Relaxed structures from a DFT study of an ordered monolayer of the phosphonic acid C8H19O3P (R-PO(OH)2 → RPO3H* + H*, R = octyl, H* on a surface anion) on bare monoclinic HfO2(001)

They can include metastable forms, forms that only their symmetry keeps from distorting, and reference structures, such as a clean host or a free molecule. Many lattices were held, and may come from another functional. Learned potentials proposed many of the starting structures, and made any amorphous part.

A slab (8 C, 19 H, 8 Hf, 19 O and 1 P atoms), relaxed in rev-vdW-DF2 with the first 6 atoms held:
55
Lattice="5.0895 0 0 0 5.1842 0 0 0 42" pbc="T T F"
O 4.043 3.686 1
O 1.29 1.035 1.263
Hf 2.806 4.949 1.895
Hf 0.106 2.399 2.099
O 1.55 3.67 2.667
O 3.633 1.3 2.998
O 3.935 3.967 3.575
O 0.867 1.606 4.003
Hf 2.475 2.813 4.464
Hf 4.746 0.223 4.83
O 1.248 4.187 5.284
O 3.177 1.306 5.75
O 3.606 3.85 6.157
O 0.43 0.967 6.689
Hf 2.075 4.962 7.101
Hf 4.307 2.378 7.475
O 0.853 3.553 7.918
O 2.754 1.313 8.386
O 3.19 3.957 8.788
O 5.075 1.606 9.329
Hf 1.656 2.751 9.727
Hf 3.941 0.18 10.155
O 0.504 4.215 10.583
H 1.43 0.272 10.86
O 2.126 1.009 10.874
O 3.058 3.425 11.348
O 4.415 1.279 11.965
H 0.341 3.928 12.153
P 3.815 2.602 12.461
O 4.975 3.54 12.985
H 1.855 1.864 13.562
C 2.772 2.376 13.902
H 2.02 4.407 13.859
H 3.308 1.682 14.576
C 2.448 3.707 14.597
H 3.384 4.17 14.956
H 0.456 0.239 15.443
H 0.606 2.937 15.431
C 1.467 3.547 15.759
C 0.962 4.894 16.276
H 1.824 0.346 16.56
H 1.951 2.985 16.581
H 4.06 1.464 17.114
H 4.24 4.128 17.182
C 0.004 4.777 17.462
C 4.566 0.941 17.952
H 0.328 1.588 18.236
H 0.513 4.258 18.298
H 2.743 0.19 18.843
H 2.58 2.731 18.808
C 3.599 0.828 19.132
C 3.091 2.185 19.619
H 4.103 0.301 19.963
H 3.924 2.82 19.964
H 2.379 2.081 20.453

A slab (8 C, 19 H, 8 Hf, 19 O and 1 P atoms), relaxed in rev-vdW-DF2 with the first 6 atoms held:
55
Lattice="5.0895 0 0 0 5.1842 0 0 0 42" pbc="T T F"
O 4.043 3.686 1
O 1.29 1.035 1.263
Hf 2.806 4.949 1.895
Hf 0.106 2.399 2.099
O 1.55 3.67 2.667
O 3.633 1.3 2.998
O 3.936 3.966 3.574
O 0.867 1.605 4.003
Hf 2.477 2.809 4.463
Hf 4.748 0.22 4.829
O 1.248 4.183 5.282
O 3.178 1.301 5.748
O 3.605 3.844 6.157
O 0.429 0.959 6.69
Hf 2.075 4.955 7.102
Hf 4.306 2.372 7.474
O 0.856 3.543 7.915
O 2.752 1.308 8.381
O 3.189 3.952 8.79
O 5.068 1.603 9.332
Hf 1.657 2.74 9.726
Hf 3.938 0.173 10.156
O 0.503 4.208 10.574
H 1.426 0.257 10.842
O 2.12 0.998 10.861
O 3.056 3.405 11.358
O 4.394 1.256 11.974
H 0.349 3.912 12.135
P 3.819 2.589 12.474
O 5 3.519 12.973
H 1.237 1.082 13.358
C 2.847 2.408 13.975
H 2.22 3.315 14.043
H 2.623 0.26 14.097
C 1.984 1.16 14.162
H 3.596 2.476 14.787
H 4.669 0 15.012
C 1.287 1.223 15.525
H 0.715 2.169 15.583
H 0.905 4.29 15.745
C 0.344 0.057 15.808
H 2.049 1.286 16.327
H 3.005 4.166 16.693
C 4.759 0.152 17.177
H 4.205 1.108 17.247
H 4.346 3.224 17.354
C 3.801 4.181 17.463
H 0.443 0.195 17.969
H 1.396 3.054 18.349
C 3.16 4.238 18.85
H 2.623 0.013 18.962
H 2.726 2.116 19.062
C 2.197 3.081 19.107
H 3.956 4.242 19.618
H 1.721 3.154 20.098

A slab (8 C, 19 H, 8 Hf, 19 O and 1 P atoms), relaxed in rev-vdW-DF2 with the first 6 atoms held:
55
Lattice="5.0895 0 0 0 5.1842 0 0 0 42" pbc="T T F"
O 4.043 3.686 1
O 1.29 1.035 1.263
Hf 2.806 4.949 1.895
Hf 0.106 2.399 2.099
O 1.55 3.67 2.667
O 3.633 1.3 2.998
O 3.93 3.962 3.578
O 0.882 1.588 3.977
Hf 2.471 2.808 4.469
Hf 4.751 0.228 4.821
O 1.226 4.162 5.302
O 3.184 1.297 5.758
O 3.59 3.839 6.161
O 0.475 1.031 6.62
Hf 2.063 4.966 7.106
Hf 4.312 2.37 7.477
O 0.773 3.638 7.969
O 2.793 1.293 8.418
O 3.152 3.94 8.761
O 0.197 1.377 9.218
Hf 1.617 2.804 9.731
Hf 3.912 0.246 10.126
O 4.955 3.578 10.659
H 4.24 2.891 10.831
O 2.925 1.841 10.949
O 2.18 4.459 11.165
O 0.088 0.645 11.864
P 1.304 5.035 12.36
H 2.669 1.436 12.452
H 0.491 2.894 12.908
O 2.261 0.813 13.171
C 0.91 3.719 13.506
H 1.869 3.359 13.919
H 4.166 4.658 14.217
H 4.029 2.175 14.526
C 5.018 4.088 14.628
C 4.512 2.806 15.297
H 0.421 4.747 15.366
H 0.287 2.216 15.659
H 2.437 1.194 16.102
H 2.707 3.689 16.12
C 3.53 3.022 16.447
C 2.951 1.697 16.946
H 3.783 1.024 17.23
H 4.032 3.551 17.281
H 0.929 5.17 17.722
H 1.148 2.497 17.85
C 1.986 1.826 18.124
C 1.43 0.476 18.58
H 2.271 4.997 18.854
H 2.499 2.318 18.974
H 4.683 1.221 19.496
C 0.456 0.582 19.752
H 0.066 4.778 20.046
H 0.945 1.025 20.635

A slab (8 C, 19 H, 8 Hf, 19 O and 1 P atoms), relaxed in rev-vdW-DF2 with the first 6 atoms held:
55
Lattice="5.0895 0 0 0 5.1842 0 0 0 42" pbc="T T F"
O 4.043 3.686 1
O 1.29 1.035 1.263
Hf 2.806 4.949 1.895
Hf 0.106 2.399 2.099
O 1.55 3.67 2.667
O 3.633 1.3 2.998
O 3.937 3.968 3.569
O 0.863 1.607 4.008
Hf 2.481 2.806 4.461
Hf 4.746 0.217 4.83
O 1.25 4.184 5.278
O 3.17 1.287 5.746
O 3.609 3.825 6.139
O 0.422 0.959 6.705
Hf 2.084 4.963 7.081
Hf 4.314 2.38 7.494
O 0.846 3.573 7.922
O 2.734 1.317 8.378
O 3.219 3.966 8.733
O 5.029 1.651 9.407
Hf 1.688 2.757 9.698
Hf 3.883 0.163 10.14
O 0.451 4.141 10.593
O 2.163 1.102 10.818
O 2.919 3.559 11.254
H 0.722 4.387 11.533
H 1.857 0.86 11.756
O 4.087 0.193 12.305
P 3.01 4.314 12.663
O 1.654 4.948 12.95
H 0.139 2.161 13.431
H 2.724 2.299 13.781
C 3.381 3.165 13.992
C 4.8 2.687 14.302
H 0.356 3.554 14.52
H 2.949 3.656 14.884
H 1.54 0.743 15.18
H 4.119 0.856 15.219
C 4.74 1.729 15.498
C 1.002 1.238 16.008
H 1.619 2.103 16.32
H 4.199 2.228 16.327
H 2.758 4.444 16.905
H 0.238 4.59 16.869
C 0.861 0.267 17.182
C 2.194 4.937 17.722
H 2.82 0.609 18.04
H 0.302 0.758 18.003
H 3.938 2.912 18.589
H 1.407 3.111 18.573
C 2.047 3.957 18.887
C 3.388 3.429 19.393
H 1.507 4.455 19.714
H 4.029 4.251 19.75
H 3.261 2.716 20.223

A slab (16 C, 38 H, 24 Hf, 54 O and 2 P atoms), relaxed in rev-vdW-DF2 with the first 18 atoms held:
134
Lattice="-10.179 5.1842 0 -5.0895 -5.1842 0 0 0 42" pbc="T T F"
O -11.226 -1.498 1
O -6.136 -1.498 1
O -11.226 3.686 1
O -13.978 1.035 1.263
O -8.889 1.035 1.263
O -3.799 1.035 1.263
Hf -12.462 -0.235 1.895
Hf -7.373 -0.235 1.895
Hf -2.283 -0.235 1.895
Hf -4.983 -2.785 2.099
Hf -10.072 2.399 2.099
Hf -4.983 2.399 2.099
O -8.629 -1.515 2.667
O -3.539 -1.515 2.667
O -8.629 3.67 2.667
O -6.546 -3.885 2.998
O -11.635 1.299 2.998
O -6.546 1.299 2.998
O -11.34 -1.213 3.573
O -6.235 -1.22 3.553
O -11.33 3.967 3.581
O -4.22 -3.584 4.008
O -9.323 1.615 4.01
O -4.216 1.599 3.996
Hf -7.691 -2.381 4.442
Hf -2.603 -2.383 4.476
Hf -7.707 2.813 4.467
Hf -5.411 -4.978 4.843
Hf -10.545 0.232 4.83
Hf -5.425 0.215 4.818
O -8.937 -0.991 5.239
O -3.828 -1.002 5.277
O -8.923 4.181 5.309
O -7.004 1.292 5.741
O -6.995 -3.894 5.752
O -12.11 1.292 5.774
O -6.57 -1.359 6.1
O -1.466 -1.36 6.174
O -11.667 -1.346 6.15
O -4.642 -4.214 6.708
O -9.764 0.965 6.695
O -4.654 0.959 6.671
Hf -8.129 -0.248 7.037
Hf -13.168 -0.217 7.138
Hf -2.988 -0.21 7.076
Hf -5.88 -2.81 7.456
Hf -5.89 2.359 7.462
Hf -10.904 2.39 7.562
O -9.347 -1.661 7.847
O -4.265 -1.58 7.911
O -9.296 3.578 7.962
O -7.399 -3.887 8.392
O -7.46 1.27 8.375
O -12.514 1.326 8.487
O -7.035 -1.26 8.645
O -12.016 -1.245 8.783
O -1.889 -1.188 8.779
O -5.125 1.576 9.32
O -5.097 -3.533 9.354
O -10.112 1.639 9.395
Hf -3.431 -2.37 9.643
Hf -8.572 -2.429 9.683
Hf -8.405 2.745 9.823
Hf -6.39 0.147 9.982
Hf -11.184 0.096 10.236
Hf -1.205 0.265 10.196
O -9.654 -1.014 10.544
O -4.601 -0.875 10.592
O -9.673 4.287 10.62
H -3.718 0.314 10.804
O -3.031 1.065 10.868
O -7.553 1.314 10.987
O -7.06 -1.747 11.145
O -13.134 1.376 11.188
O -2.038 -1.598 11.319
H -14.214 -0.456 11.311
O -12.372 -1.271 11.387
H -4.762 -1.17 11.695
H -6.855 3.235 11.944
O -5.878 -3.89 12.015
O -10.829 1.409 11.992
P -12.128 2.214 12.085
P -6.385 -2.475 12.394
O -5.207 -1.583 12.828
H -8.902 -0.883 13.054
H -8.35 -3.31 13.415
H -6.725 0.206 13.488
C -7.624 -2.527 13.696
H -3.44 -2.254 13.748
H -11.157 4.124 13.709
C -12.609 2.49 13.78
C -8.326 -1.176 13.95
H -8.768 1.581 13.993
H -6.517 2.621 14.183
C -7.377 -0.04 14.342
H -12.671 1.512 14.283
C -11.599 3.444 14.461
H -7.1 -2.872 14.602
H -9.059 -1.338 14.762
C -8.077 1.243 14.789
H -10.761 2.86 14.879
H -6.7 -0.386 15.146
H -2.926 -0.333 15.094
C -7.061 2.344 15.11
H -8.408 4.044 15.064
H -5.666 -4.526 15.241
H -11.246 -0.131 15.192
C -2.064 -0.865 15.541
H -8.695 1.042 15.687
C -7.66 3.597 15.747
H -6.292 1.933 15.794
C -11.701 -0.535 16.117
C -1.072 0.158 16.098
H -5.45 -2.422 16.27
H -2.475 -1.492 16.354
H -7.721 -3.585 16.526
H -13.113 1.1 16.468
H -10.442 4.824 16.645
H -10.875 -1.025 16.667
H -8.215 3.302 16.66
C -6.789 -3.956 16.996
C -12.265 0.603 16.968
H -5.18 -0.055 17.149
C -5.85 -2.772 17.244
H -11.502 1.371 17.178
H -7.392 -1.268 17.376
H -4.97 -3.111 17.823
H -12.634 0.224 17.935
C -6.505 -1.589 17.956
H -2.011 0.783 17.96
C -5.55 -0.407 18.127
H -6.037 0.444 18.629
H -4.671 -0.693 18.728
H -6.885 -1.913 18.941

A slab (16 C, 38 H, 24 Hf, 54 O and 2 P atoms), relaxed in rev-vdW-DF2 with the first 18 atoms held:
134
Lattice="-10.179 5.1842 0 -5.0895 -5.1842 0 0 0 42" pbc="T T F"
O -11.226 -1.498 1
O -6.136 -1.498 1
O -11.226 3.686 1
O -13.978 1.035 1.263
O -8.889 1.035 1.263
O -3.799 1.035 1.263
Hf -12.462 -0.235 1.895
Hf -7.373 -0.235 1.895
Hf -2.283 -0.235 1.895
Hf -4.983 -2.785 2.099
Hf -10.072 2.399 2.099
Hf -4.983 2.399 2.099
O -8.629 -1.515 2.667
O -3.539 -1.515 2.667
O -8.629 3.67 2.667
O -6.546 -3.885 2.998
O -11.635 1.299 2.998
O -6.546 1.299 2.998
O -11.319 -1.204 3.546
O -6.244 -1.231 3.579
O -11.324 3.968 3.56
O -4.211 -3.585 3.984
O -9.327 1.641 4.028
O -4.257 1.632 4.071
Hf -2.598 -2.38 4.444
Hf -7.681 2.808 4.445
Hf -7.709 -2.368 4.495
Hf -5.422 -4.962 4.822
Hf -10.512 0.218 4.814
Hf -5.45 0.182 4.862
O -8.876 -0.902 5.242
O -3.818 -1.007 5.268
O -8.908 4.185 5.275
O -12.066 1.314 5.723
O -7.005 -3.898 5.78
O -7.013 1.314 5.763
O -11.618 -1.341 6.083
O -1.449 -1.333 6.131
O -6.575 -1.361 6.17
O -4.611 -4.195 6.636
O -4.763 0.765 6.778
O -9.799 0.889 6.807
Hf -13.106 -0.146 7.032
Hf -3.018 -0.257 7.099
Hf -8.183 -0.318 7.18
Hf -5.896 2.336 7.4
Hf -5.848 -2.838 7.487
Hf -10.861 2.483 7.489
O -9.116 -2.058 7.583
O -4.169 -1.709 7.918
O -9.254 3.689 7.941
O -12.366 1.332 8.388
O -7.437 1.262 8.406
O -7.398 -3.966 8.484
O -11.957 -1.193 8.626
O -1.829 -1.268 8.715
O -6.847 -1.352 8.795
O -4.927 -3.671 9.259
O -5.232 1.764 9.381
O -9.209 -0.572 9.529
O -10.121 1.963 9.474
Hf -8.58 -2.467 9.654
Hf -3.422 -2.41 9.794
Hf -8.401 3.005 9.791
Hf -11.058 0.259 9.87
Hf -1 0.042 10.024
Hf -6.42 0.231 9.977
O -4.4 -0.523 10.272
O -9.511 4.373 10.69
O -12.608 1.256 10.947
O -7.038 -3.477 11.038
O -11.772 -1.428 11.145
O -7.8 1.371 11.068
H -4.093 -0.406 11.199
O -2.159 -1.246 11.286
H -13.254 0.677 11.409
H -8.545 0.832 11.466
O -6.702 -1.069 11.638
O -4.694 -2.722 11.742
O -9.433 -2.347 11.691
O -10.118 0.142 11.94
H -11.914 3.292 11.882
P -6.184 -2.492 11.97
P -10.525 -1.345 12.114
H -1.589 0.188 13.027
H -6.716 1.559 13.133
C -6.65 -2.928 13.652
H -7.724 -2.679 13.719
C -11.071 -1.693 13.791
C -6.423 -4.422 13.932
H -11.99 -1.093 13.927
C -6.252 1.999 14.032
H -5.354 -4.611 14.132
H -2.539 -1.7 14.104
H -5.289 1.474 14.174
H -6.106 -2.277 14.357
H -10.319 -1.287 14.491
H -7.739 -0.215 14.505
H -3.242 0.541 14.921
H -8.154 2.219 15.028
C -2.179 -1.33 15.084
C -2.198 0.2 15.065
H -13.498 1.366 15.134
C -7.177 1.736 15.221
H -11.316 3.495 15.187
C -7.386 0.241 15.45
H -6.406 -0.23 15.67
H -8.753 -2.107 15.875
H -1.875 0.602 16.044
H -4.082 -1.587 16.076
C -13.211 1.706 16.15
H -6.773 2.207 16.137
H -9.303 4.358 16.12
C -3.04 -1.95 16.183
H -9.361 0.326 16.329
H -12.177 1.341 16.311
C -8.365 -0.094 16.575
C -8.49 -1.598 16.823
H -4.993 -3.752 17.009
H -7.5 -2.003 17.112
C -14.123 -0.462 17.126
H -2.695 -1.597 17.174
C -14.143 1.065 17.178
H -4.814 1.188 17.16
H -13.118 -0.853 17.358
H -8.045 0.407 17.508
H -10.506 -1.564 17.595
H -9.74 4.277 17.844
C -9.521 -1.973 17.887
C -4.54 1.701 18.098
H -13.861 1.408 18.191
H -3.579 1.278 18.434
H -9.259 -1.48 18.841
H -5.3 1.448 18.853

A slab (16 C, 38 H, 24 Hf, 54 O and 2 P atoms), relaxed in rev-vdW-DF2 with the first 18 atoms held:
134
Lattice="-10.179 5.1842 0 -5.0895 -5.1842 0 0 0 42" pbc="T T F"
O -11.226 -1.498 1
O -6.136 -1.498 1
O -11.226 3.686 1
O -13.978 1.035 1.263
O -8.889 1.035 1.263
O -3.799 1.035 1.263
Hf -12.462 -0.235 1.895
Hf -7.373 -0.235 1.895
Hf -2.283 -0.235 1.895
Hf -4.983 -2.785 2.099
Hf -10.072 2.399 2.099
Hf -4.983 2.399 2.099
O -8.629 -1.515 2.667
O -3.539 -1.515 2.667
O -8.629 3.67 2.667
O -6.546 -3.885 2.998
O -11.635 1.299 2.998
O -6.546 1.299 2.998
O -11.331 -1.225 3.567
O -6.243 -1.226 3.579
O -11.342 3.979 3.586
O -4.235 -3.567 4.012
O -9.309 1.608 3.999
O -4.203 1.579 3.979
Hf -7.689 -2.4 4.464
Hf -2.627 -2.362 4.47
Hf -7.707 2.82 4.464
Hf -10.524 0.222 4.81
Hf -5.416 0.215 4.82
Hf -5.441 -4.95 4.85
O -8.933 -1.021 5.266
O -3.864 -1.03 5.331
O -8.918 4.225 5.261
O -12.086 1.306 5.738
O -6.992 1.291 5.74
O -7.009 -3.887 5.771
O -11.662 -1.345 6.144
O -6.566 -1.363 6.186
O -1.504 -1.329 6.159
O -4.616 1.007 6.629
O -4.665 -4.201 6.737
O -9.744 0.964 6.65
Hf -13.182 -0.205 7.098
Hf -8.12 -0.247 7.051
Hf -3.021 -0.225 7.153
Hf -10.967 2.385 7.44
Hf -5.86 2.355 7.446
Hf -5.86 -2.798 7.57
O -9.312 3.53 7.813
O -9.398 -1.563 7.921
O -4.25 -1.586 8.055
O -7.423 1.266 8.355
O -12.525 1.362 8.365
O -7.372 -3.928 8.45
O -7.038 -1.258 8.8
O -1.82 -1.265 8.798
O -12.107 -1.198 8.778
O -4.98 1.435 9.187
O -10.096 1.569 9.277
O -5.079 -3.559 9.501
Hf -8.486 2.742 9.62
Hf -3.346 -2.527 9.817
Hf -8.691 -2.319 9.761
Hf -6.324 0.235 10.035
Hf -11.211 0.19 10.172
Hf -1.199 0.175 10.182
O -9.502 4.287 10.525
O -10.22 -1.487 10.607
O -4.812 -1.015 10.788
H -13.965 -0.157 10.869
O -12.853 1.003 10.921
O -7.271 1.804 10.901
O -7.85 -3.771 10.965
O -2.214 -1.519 11.268
O -7.838 -0.786 11.298
H -4.437 -0.763 11.685
O -9.944 0.708 11.869
H -3.048 1.154 11.885
P -8.75 -0.105 12.413
O -0.956 0.188 12.36
H -7.456 1.53 12.536
P -2.078 -0.826 12.717
H -9.907 -2.04 13.098
O -3.42 -0.202 13.057
O -7.808 0.878 13.228
H -13.426 1.821 13.294
H -10.897 2.559 13.345
H -7.445 -2.579 13.596
C -9.237 -1.334 13.618
C -11.731 3.081 13.85
H -11.604 0.374 14.056
C -12.86 2.093 14.202
C -8.093 -2.068 14.332
H -9.858 -0.791 14.353
H -13.969 -0.465 14.39
C -12.276 0.82 14.812
H -4.241 1.406 14.75
H -11.32 3.565 14.752
H -3.395 -2.609 14.892
H -7.454 -1.34 14.861
H -6.923 3.25 14.89
C -13.298 -0.233 15.241
C -8.669 -3.094 15.311
H -1.795 0.871 15.293
H -9.158 2.291 15.491
H -11.639 1.084 15.679
C -7.511 3.676 15.726
H -7.084 0.955 15.874
H -13.943 0.174 16.046
C -2.524 1.254 16.033
H -9.304 -2.576 16.055
H -3.732 -0.523 16.053
C -8.433 2.588 16.273
H -11.865 -1.237 16.509
H -9.326 -0.05 16.568
H -7.036 -3.296 16.733
C -7.659 1.349 16.731
H -1.374 -1.154 16.793
C -3.156 0.078 16.782
H -9.025 2.992 17.117
C -8.559 0.253 17.301
H -3.391 -2.594 17.356
C -2.157 -0.826 17.504
H -3.895 0.462 17.511
H -6.913 1.648 17.492
H -7.983 -0.647 17.573
H -11.263 1.798 17.998
C -2.808 -2.061 18.131
H -9.087 0.598 18.204
H -1.627 -0.25 18.286
C -11.975 2.164 18.756
H -3.541 -1.738 18.893
H -12.466 1.287 19.205
H -11.389 2.662 19.546
